Relaxed structures: P212121 BaSiO3(001) on R-3m GeSb2Te4(0001)

5 cells of BaSiO3(001) on 8 of GeSb2Te4(0001), with [110] along [10-10]; the film is strained by +2.4% and −3.6% in the plane and +0.9% along its normal. The learned potential PET-MAD placed the film on the substrate, for up to three pairs of terminations. DFT then relaxed up to 6 Å on each side of the interface, with the rest of the substrate held and the rest of the film rigid, and the same atoms of each slab alone.

The interface (30 Ba, 16 Ge, 90 O, 32 Sb, 30 Si and 64 Te atoms), relaxed in r2SCAN+rVV10:
262
Lattice="0 7.3783 0 -17.0393 0 0 0 0 57.6" pbc="T T F"
Te -17.037 2.46 6.752
Te -12.777 2.46 6.752
Te -8.518 2.46 6.752
Te -4.258 2.46 6.752
Te -14.908 6.149 6.752
Te -10.648 6.149 6.752
Te -6.388 6.149 6.752
Te -2.128 6.149 6.752
Sb -14.904 1.232 8.451
Sb -10.644 1.232 8.451
Sb -6.384 1.232 8.451
Sb -2.124 1.232 8.451
Sb -17.034 4.921 8.451
Sb -12.774 4.921 8.451
Sb -8.514 4.921 8.451
Sb -4.254 4.921 8.451
Te -12.778 0.002 10.461
Te -8.518 0.002 10.461
Te -4.258 0.002 10.461
Te 0.001 0.002 10.461
Te -14.908 3.692 10.461
Te -10.648 3.692 10.461
Te -6.388 3.692 10.461
Te -2.129 3.692 10.461
Ge -12.78 2.459 12.117
Ge -8.52 2.459 12.117
Ge -4.26 2.459 12.117
Ge 0 2.459 12.117
Ge -14.909 6.149 12.117
Ge -10.65 6.149 12.117
Ge -6.39 6.149 12.117
Ge -2.13 6.149 12.117
Te -14.909 1.23 13.806
Te -10.65 1.23 13.806
Te -6.39 1.23 13.806
Te -2.13 1.23 13.806
Te -12.78 4.919 13.806
Te -8.52 4.919 13.806
Te -4.26 4.919 13.806
Te 0 4.919 13.806
Sb -12.78 0 15.815
Sb -8.52 0 15.815
Sb -4.26 0 15.815
Sb 0 0 15.815
Sb -14.909 3.689 15.815
Sb -10.65 3.689 15.815
Sb -6.39 3.689 15.815
Sb -2.13 3.689 15.815
Te -12.78 2.459 17.515
Te -8.52 2.459 17.515
Te -4.26 2.459 17.515
Te 0 2.459 17.515
Te -14.909 6.149 17.515
Te -10.65 6.149 17.515
Te -6.39 6.149 17.515
Te -2.13 6.149 17.515
Te -14.909 1.23 20.47
Te -10.65 1.23 20.47
Te -6.39 1.23 20.47
Te -2.13 1.23 20.47
Te -12.78 4.919 20.47
Te -8.52 4.919 20.47
Te -4.26 4.919 20.47
Te 0 4.919 20.47
Sb -12.78 0 22.17
Sb -8.52 0 22.17
Sb -4.26 0 22.17
Sb 0 0 22.17
Sb -14.909 3.689 22.17
Sb -10.65 3.689 22.17
Sb -6.39 3.689 22.17
Sb -2.13 3.689 22.17
Te -12.78 2.459 24.179
Te -8.52 2.459 24.179
Te -4.26 2.459 24.179
Te 0 2.459 24.179
Te -14.909 6.149 24.179
Te -10.65 6.149 24.179
Te -6.39 6.149 24.179
Te -2.13 6.149 24.179
Ge -14.909 1.23 25.867
Ge -10.65 1.23 25.867
Ge -6.39 1.23 25.867
Ge -2.13 1.23 25.867
Ge -12.78 4.919 25.867
Ge -8.52 4.919 25.867
Ge -4.26 4.919 25.867
Ge 0 4.919 25.867
Te -14.91 3.709 27.535
Te -2.124 3.692 27.544
Te -17.031 7.375 27.526
Te -12.796 0.029 27.56
Te -4.244 0.018 27.555
Te -10.662 3.708 27.552
Te -6.38 3.687 27.558
Te -8.513 7.371 27.554
Sb -0.026 2.443 29.536
Sb -8.543 2.5 29.465
Sb -6.34 6.171 29.508
Sb -12.779 2.441 29.621
Sb -4.213 2.477 29.587
Sb -14.897 6.106 29.57
Sb -10.712 6.183 29.568
Sb -2.144 6.156 29.582
Te -8.519 4.961 31.133
Te -6.415 1.252 31.179
Te -14.914 1.218 31.267
Te -2.098 1.245 31.301
Te -10.644 1.274 31.267
Te -12.788 4.936 31.328
Te -0.001 4.895 31.251
Te -4.243 4.95 31.315
O -12.838 2.932 34.198
O -16.235 5.908 34.213
O -9.432 7.325 34.236
O -2.634 1.456 34.27
O -6.03 4.387 34.251
Ba -12.15 0.163 34.54
Ba -15.543 3.148 34.532
Ba -1.918 6.09 34.547
Ba -5.326 1.67 34.618
Ba -8.737 4.564 34.656
O -0.974 3.549 35.115
O -4.389 6.484 35.133
O -14.595 0.597 35.168
O -7.792 2.027 35.184
O -11.205 5 35.159
Si -12.409 3.957 35.334
Si -15.804 6.937 35.343
Si -9 0.986 35.355
Si -2.173 2.517 35.362
Si -5.59 5.444 35.352
O -0.066 0.552 35.71
O -10.3 1.988 35.711
O -3.465 3.512 35.744
O -13.711 4.95 35.704
O -6.892 6.428 35.74
O -12.252 3.189 36.822
O -15.647 6.166 36.829
O -8.848 0.234 36.853
O -1.982 1.776 36.855
O -5.409 4.707 36.854
Si -0.861 0.594 37.171
Si -11.103 2.042 37.167
Si -4.265 3.56 37.203
Si -14.508 5.005 37.164
Si -7.682 6.485 37.204
O -1.618 6.563 37.344
O -11.838 0.627 37.372
O -4.997 2.144 37.416
O -15.254 3.594 37.358
O -8.403 5.068 37.442
Ba -14.379 1.117 38.032
Ba -0.742 4.09 38.037
Ba -10.98 5.529 38.043
Ba -4.153 7.02 38.047
Ba -7.569 2.56 38.065
O -17.026 1.131 38.396
O -10.234 2.621 38.38
O -3.393 4.139 38.411
O -13.635 5.563 38.382
O -6.808 7.088 38.4
O -3.368 0.359 40.439
O -13.591 1.835 40.439
O -6.776 3.311 40.439
O -16.999 4.786 40.439
O -10.183 6.262 40.439
Ba -0.595 0.219 40.756
Ba -10.819 1.695 40.756
Ba -4.003 3.171 40.756
Ba -14.227 4.646 40.756
Ba -7.411 6.122 40.756
O -8.354 1.27 41.401
O -1.538 2.746 41.401
O -11.762 4.221 41.401
O -4.946 5.697 41.401
O -15.169 7.173 41.401
Si -13.981 0.842 41.631
Si -7.166 2.317 41.631
Si -0.35 3.793 41.631
Si -10.573 5.269 41.631
Si -3.758 6.745 41.631
O -5.858 1.361 42.001
O -16.081 2.836 42.001
O -9.266 4.312 42.001
O -2.45 5.788 42.001
O -12.674 7.263 42.001
O -3.916 0.167 43.084
O -14.14 1.642 43.084
O -7.324 3.118 43.084
O -0.508 4.594 43.084
O -10.732 6.069 43.084
Si -5.075 1.296 43.468
Si -15.298 2.772 43.468
Si -8.482 4.248 43.468
Si -1.667 5.723 43.468
Si -11.89 7.199 43.468
O -11.179 1.23 43.743
O -4.363 2.706 43.743
O -14.587 4.182 43.743
O -7.771 5.657 43.743
O -0.955 7.133 43.743
Ba -8.612 0.76 44.317
Ba -1.796 2.235 44.317
Ba -12.02 3.711 44.317
Ba -5.204 5.187 44.317
Ba -15.428 6.662 44.317
O -5.935 0.661 44.659
O -16.158 2.137 44.659
O -9.342 3.612 44.659
O -2.527 5.088 44.659
O -12.75 6.564 44.659
O -9.352 0.034 46.699
O -2.536 1.51 46.699
O -12.76 2.986 46.699
O -5.944 4.461 46.699
O -16.168 5.937 46.699
Ba -12.148 0.142 47.044
Ba -5.332 1.618 47.044
Ba -15.556 3.094 47.044
Ba -8.74 4.569 47.044
Ba -1.925 6.045 47.044
O -14.604 0.569 47.773
O -7.788 2.045 47.773
O -0.972 3.521 47.773
O -11.196 4.996 47.773
O -4.38 6.472 47.773
Si -9.003 1.002 47.923
Si -2.188 2.478 47.923
Si -12.411 3.953 47.923
Si -5.595 5.429 47.923
Si -15.819 6.904 47.923
O -0.11 0.467 48.236
O -10.334 1.942 48.236
O -3.518 3.418 48.236
O -13.742 4.893 48.236
O -6.926 6.369 48.236
O -8.867 0.185 49.362
O -2.052 1.661 49.362
O -12.275 3.136 49.362
O -5.46 4.612 49.362
O -15.683 6.087 49.362
Si -0.835 0.576 49.754
Si -11.058 2.051 49.754
Si -4.242 3.527 49.754
Si -14.466 5.003 49.754
Si -7.65 6.479 49.754
O -11.778 0.647 50.031
O -4.963 2.123 50.031
O -15.186 3.599 50.031
O -8.371 5.074 50.031
O -1.555 6.55 50.031
Ba -14.357 1.081 50.535
Ba -7.541 2.557 50.535
Ba -0.725 4.033 50.535
Ba -10.949 5.508 50.535
Ba -4.133 6.984 50.535
O -16.941 1.282 50.824
O -10.125 2.758 50.824
O -3.309 4.233 50.824
O -13.533 5.709 50.824
O -6.717 7.185 50.824

The strained slab of P212121 BaSiO3(001) alone (30 Ba, 90 O and 30 Si atoms), relaxed in r2SCAN+rVV10:
150
Lattice="0 7.3783 0 -17.0393 0 0 0 0 30.24" pbc="T T F"
O -2.627 1.423 6.819
O -12.851 2.9 6.819
O -6.035 4.375 6.818
O -16.259 5.85 6.82
O -9.443 7.326 6.819
Ba -12.134 0.189 7.14
Ba -5.319 1.663 7.14
Ba -15.543 3.14 7.14
Ba -8.727 4.615 7.139
Ba -1.911 6.091 7.14
O -14.606 0.564 7.692
O -7.79 2.039 7.692
O -0.975 3.514 7.693
O -11.198 4.99 7.692
O -4.382 6.465 7.694
Si -8.99 1.002 7.916
Si -2.175 2.476 7.917
Si -12.399 3.952 7.917
Si -5.583 5.428 7.917
Si -15.806 6.904 7.917
O -0.061 0.528 8.293
O -10.284 2.003 8.294
O -3.469 3.478 8.293
O -13.692 4.955 8.293
O -6.877 6.431 8.293
O -8.809 0.268 9.418
O -1.994 1.742 9.419
O -12.218 3.218 9.419
O -5.403 4.692 9.419
O -15.625 6.17 9.419
Si -11.087 2.05 9.75
Si -4.271 3.525 9.75
Si -14.494 5.001 9.75
Si -7.679 6.477 9.749
Si -0.863 0.575 9.75
O -11.837 0.637 9.928
O -5.021 2.112 9.929
O -15.245 3.589 9.928
O -8.43 5.064 9.926
O -1.613 6.54 9.929
Ba -14.384 1.107 10.617
Ba -7.568 2.583 10.617
Ba -0.752 4.057 10.618
Ba -10.976 5.533 10.617
Ba -4.16 7.007 10.618
O -17.032 1.126 10.973
O -10.217 2.602 10.973
O -3.401 4.077 10.972
O -13.624 5.552 10.973
O -6.809 7.027 10.973
O -3.384 0.349 13.021
O -13.608 1.825 13.021
O -6.792 3.301 13.021
O -17.015 4.776 13.021
O -10.2 6.252 13.021
Ba -0.612 0.21 13.338
Ba -10.835 1.685 13.338
Ba -4.019 3.161 13.338
Ba -14.243 4.636 13.338
Ba -7.427 6.112 13.338
O -8.37 1.26 13.983
O -1.554 2.736 13.983
O -11.778 4.212 13.983
O -4.962 5.687 13.983
O -15.186 7.163 13.983
Si -13.998 0.832 14.213
Si -7.182 2.308 14.213
Si -0.366 3.783 14.213
Si -10.59 5.259 14.213
Si -3.774 6.735 14.213
O -5.874 1.351 14.583
O -16.098 2.827 14.583
O -9.282 4.302 14.583
O -2.466 5.778 14.583
O -12.69 7.254 14.583
O -3.932 0.157 15.667
O -14.156 1.633 15.667
O -7.34 3.108 15.667
O -0.525 4.584 15.667
O -10.748 6.059 15.667
Si -5.091 1.287 16.051
Si -15.315 2.762 16.051
Si -8.499 4.238 16.051
Si -1.683 5.714 16.051
Si -11.907 7.189 16.051
O -11.195 1.221 16.325
O -4.379 2.696 16.325
O -14.603 4.172 16.325
O -7.787 5.648 16.325
O -0.972 7.123 16.325
Ba -8.628 0.75 16.899
Ba -1.813 2.225 16.899
Ba -12.036 3.701 16.899
Ba -5.22 5.177 16.899
Ba -15.444 6.652 16.899
O -5.951 0.651 17.241
O -16.174 2.127 17.241
O -9.359 3.603 17.241
O -2.543 5.078 17.241
O -12.767 6.554 17.241
O -9.368 0.024 19.281
O -2.553 1.5 19.281
O -12.776 2.976 19.281
O -5.961 4.451 19.281
O -16.184 5.927 19.281
Ba -12.164 0.133 19.626
Ba -5.349 1.608 19.626
Ba -15.572 3.084 19.626
Ba -8.757 4.56 19.626
Ba -1.941 6.035 19.626
O -14.62 0.559 20.355
O -7.804 2.035 20.355
O -0.989 3.511 20.355
O -11.212 4.986 20.355
O -4.396 6.462 20.355
Si -9.02 0.992 20.505
Si -2.204 2.468 20.505
Si -12.428 3.943 20.505
Si -5.612 5.419 20.505
Si -15.835 6.895 20.505
O -0.126 0.457 20.818
O -10.35 1.932 20.818
O -3.534 3.408 20.818
O -13.758 4.884 20.818
O -6.942 6.359 20.818
O -8.884 0.175 21.944
O -2.068 1.651 21.944
O -12.292 3.126 21.944
O -5.476 4.602 21.944
O -15.7 6.078 21.944
Si -0.851 0.566 22.336
Si -11.075 2.042 22.336
Si -4.259 3.517 22.336
Si -14.482 4.993 22.336
Si -7.667 6.469 22.336
O -11.795 0.638 22.613
O -4.979 2.113 22.613
O -15.203 3.589 22.613
O -8.387 5.065 22.613
O -1.571 6.54 22.613
Ba -14.373 1.072 23.117
Ba -7.557 2.547 23.117
Ba -0.742 4.023 23.117
Ba -10.965 5.498 23.117
Ba -4.149 6.974 23.117
O -16.957 1.272 23.406
O -10.142 2.748 23.406
O -3.326 4.223 23.406
O -13.549 5.699 23.406
O -6.734 7.175 23.406
